Relaxed structures from a DFT study of the aqueous cleavage of the Si-O bond of Si(NHSiH3)2(OH)-OSiH3 (a cluster model of silicon oxynitride) by HF with H3O⁺; 3 further explicit waters, its parts already together

They can include metastable forms and fragments. Learned potentials proposed many of the starting structures.

The reactants' complex (1 F, 22 H, 2 N, 6 O and 4 Si atoms, charge +1, singlet), relaxed in B3LYP-D4 in a continuum of water:
35
pbc="F F F"
O 1.215 -1.675 0.53
Si 0.201 -0.683 1.293
N -0.759 -1.472 2.434
Si -1.044 -1.026 4.097
N -0.867 0.036 0
Si -2.434 0.812 0.514
O 0.868 0.594 2.014
Si 1.855 1.908 2.155
F 0.354 -1.241 -3.769
O -0.304 1.039 -3.714
O -1.375 -2.048 -1.769
O 2.251 -0.883 -1.793
O 1.046 1.567 -1.481
H 1.634 -1.424 -0.341
H -1.152 -2.373 2.155
H -1.516 0.376 4.181
H 0.18 -1.15 4.926
H -2.083 -1.943 4.619
H -1.089 -0.727 -0.702
H -3.37 -0.29 0.796
H -2.141 1.623 1.709
H -2.873 1.641 -0.626
H 1.165 3.091 1.593
H 2.131 2.113 3.594
H 3.117 1.659 1.42
H 1.531 2.385 -1.297
H 1.693 -1.147 -2.556
H 0.059 -0.214 -3.795
H 0.191 1.398 -2.924
H -0.801 -1.858 -2.541
H -2.278 -2.051 -2.122
H 3.158 -1.144 -2.015
H -0.284 0.722 -0.535
H 1.715 0.848 -1.563
H 0.005 1.539 -4.487

The products' complex (1 F, 22 H, 2 N, 6 O and 4 Si atoms, charge +1, singlet), relaxed in B3LYP-D4 in a continuum of water:
35
pbc="F F F"
O -0.175 -1.501 0.28
Si -1.218 -0.241 0.095
N -1.285 -0.12 2.035
Si -1.552 -1.65 2.969
N -1.234 -0.416 -1.852
Si -1.899 0.972 -2.802
O 1.595 -1.176 -1.777
Si 2.435 -2.095 -2.87
F -2.815 -0.589 0.094
O -0.156 3.127 1.839
O 1.471 0.942 2.232
O -0.797 1.327 -0.117
O 2.709 0.64 -0.226
H 0.446 -1.678 -0.459
H -1.97 0.593 2.315
H -0.224 -2.23 3.238
H -2.401 -2.553 2.17
H -2.229 -1.271 4.228
H -0.251 -0.583 -2.135
H -3.063 1.519 -2.083
H -0.818 1.959 -2.972
H -2.314 0.427 -4.114
H 1.432 -2.942 -3.554
H 3.438 -2.951 -2.188
H 3.133 -1.235 -3.859
H 2.295 0.714 0.669
H -0.63 1.955 0.625
H 0.123 3.994 1.504
H -0.805 3.318 2.536
H 2.071 -0.495 -1.21
H 2.041 0.918 3.016
H 1.073 1.841 2.217
H -1.724 -1.286 -2.098
H 3.655 0.508 -0.06
H -0.359 0.257 2.313

An intermediate (1 F, 22 H, 2 N, 6 O and 4 Si atoms, charge +1, singlet), relaxed in B3LYP-D4 in a continuum of water:
35
pbc="F F F"
O -0.971 -0.956 0.694
Si 0.33 -1.287 -0.241
N 0.899 -2.612 1.092
Si 0.841 -2.137 2.843
N -0.204 -0.085 -1.662
Si 0.99 0.207 -2.992
O 1.738 -0.48 -0.095
Si 3.008 0.334 0.553
F 0.275 -2.514 -1.317
O -0.704 1.514 2.132
O -2.891 2.28 -1.577
O -0.446 2.499 -0.391
O -3.248 -0.075 -0.259
H -1.822 -0.593 0.296
H 1.842 -2.935 0.841
H 1.837 -2.967 3.552
H -0.526 -2.405 3.321
H 1.193 -0.708 2.927
H -0.379 0.842 -1.218
H 0.218 0.576 -4.197
H 1.765 -1.027 -3.216
H 1.849 1.32 -2.549
H 3.942 0.677 -0.543
H 2.519 1.566 1.213
H 3.694 -0.529 1.545
H -2.027 2.528 -1.17
H 0.284 3.129 -0.481
H -0.502 2.264 0.57
H -0.845 0.602 1.806
H -3.636 -0.712 -0.88
H -3.511 2.977 -1.313
H -3.174 0.775 -0.766
H -1.11 -0.379 -2.049
H -1.536 1.757 2.567
H 0.307 -3.444 0.965

An intermediate (1 F, 22 H, 2 N, 6 O and 4 Si atoms, charge +1, singlet), relaxed in B3LYP-D4 in a continuum of water:
35
pbc="F F F"
O 0.45 -0.033 -1.695
Si 0.825 0.711 -0.227
N -0.374 2.187 -0.811
Si -1.124 3.158 0.52
N 2.148 1.786 -0.041
Si 3.733 1.399 0.55
O -0.276 0.436 0.98
Si -0.502 -0.607 2.233
F 1.818 -0.627 0.258
O -3.595 -0.326 -0.115
O 1.416 -3.275 -0.4
O -1.187 -3.534 -1.051
O -1.885 -1.24 -1.821
H -3.718 -0.944 0.623
H -1.128 1.754 -1.361
H -2.335 2.449 0.97
H -1.483 4.472 -0.059
H -0.128 3.327 1.594
H 2.028 2.765 -0.292
H 3.711 0.832 1.921
H 4.491 2.676 0.584
H 4.466 0.449 -0.325
H 0.641 -0.555 3.176
H -0.669 -1.994 1.738
H -1.736 -0.182 2.934
H -0.223 -3.472 -0.803
H 0.109 2.791 -1.487
H -2.53 -0.853 -1.13
H -3.344 0.515 0.302
H 1.593 -2.355 -0.117
H 1.675 -3.826 0.355
H -1.031 -0.703 -1.801
H 1.018 -0.786 -1.922
H -1.621 -2.207 -1.515
H -1.235 -4.189 -1.765

An intermediate (1 F, 22 H, 2 N, 6 O and 4 Si atoms, charge +1, singlet), relaxed in B3LYP-D4 in a continuum of water:
35
pbc="F F F"
O -1.445 -1.732 0.253
Si 0.101 -1.029 -0.018
N 0.75 -1.76 1.704
Si 0.723 -0.711 3.173
N -0.474 -0.319 -1.751
Si -2.23 -0.377 -2.15
O 1.574 -0.173 -0.161
Si 3.011 -0.376 -0.902
F 0.703 -2.419 -0.79
O 0.586 2.427 -2.245
O 0.39 2.791 0.451
O -0.562 0.439 0.828
O -2.958 0.792 1.783
H -1.497 -2.661 -0.008
H 1.709 -2.092 1.546
H 1.465 0.527 2.88
H 1.401 -1.47 4.249
H -0.685 -0.471 3.534
H 0.041 -0.849 -2.466
H -2.638 -1.781 -2.334
H -2.379 0.351 -3.434
H -2.992 0.323 -1.101
H 3.812 0.858 -0.707
H 3.765 -1.523 -0.328
H 2.849 -0.61 -2.362
H -0.145 1.363 0.707
H -1.512 0.517 1.156
H 1.473 2.425 -2.639
H 0.065 3.023 -2.806
H -3.15 0.14 2.476
H 0.54 2.774 -0.527
H 1.267 2.914 0.846
H -0.123 0.65 -1.864
H -3.647 0.653 1.114
H 0.211 -2.614 1.893

An intermediate (1 F, 22 H, 2 N, 6 O and 4 Si atoms, charge +1, singlet), relaxed in B3LYP-D4 in a continuum of water:
35
pbc="F F F"
O -1.057 -2.18 -0.454
Si 0.048 -0.927 -0.089
N 0.449 -1.663 1.692
Si -0.646 -2.97 2.297
N -0.121 -0.11 -1.845
Si -1.654 -0.434 -2.741
O 1.298 0.416 0.327
Si 2.939 0.441 -0.122
F 1.399 -1.786 -0.671
O -1.498 2.733 0.355
O 0.104 2.799 -1.877
O -1.163 0.088 0.574
O 0.734 2.365 1.804
H -0.68 -2.949 -0.902
H 0.452 -0.884 2.363
H -2.032 -2.471 2.262
H -0.237 -3.23 3.697
H -0.427 -4.174 1.478
H 0.664 -0.43 -2.427
H -1.686 0.536 -3.86
H -2.799 -0.205 -1.845
H -1.605 -1.808 -3.273
H 3.419 1.761 0.336
H 3.667 -0.643 0.564
H 3.035 0.329 -1.59
H 1.009 1.204 0.965
H -2.023 -0.349 0.648
H 0.968 3.122 -1.58
H -2.393 3.049 0.549
H 0.555 2.093 2.718
H -1.522 1.739 0.394
H -0.495 2.936 -1.107
H 0.012 0.921 -1.785
H -0.129 2.693 1.446
H 1.416 -2.011 1.699
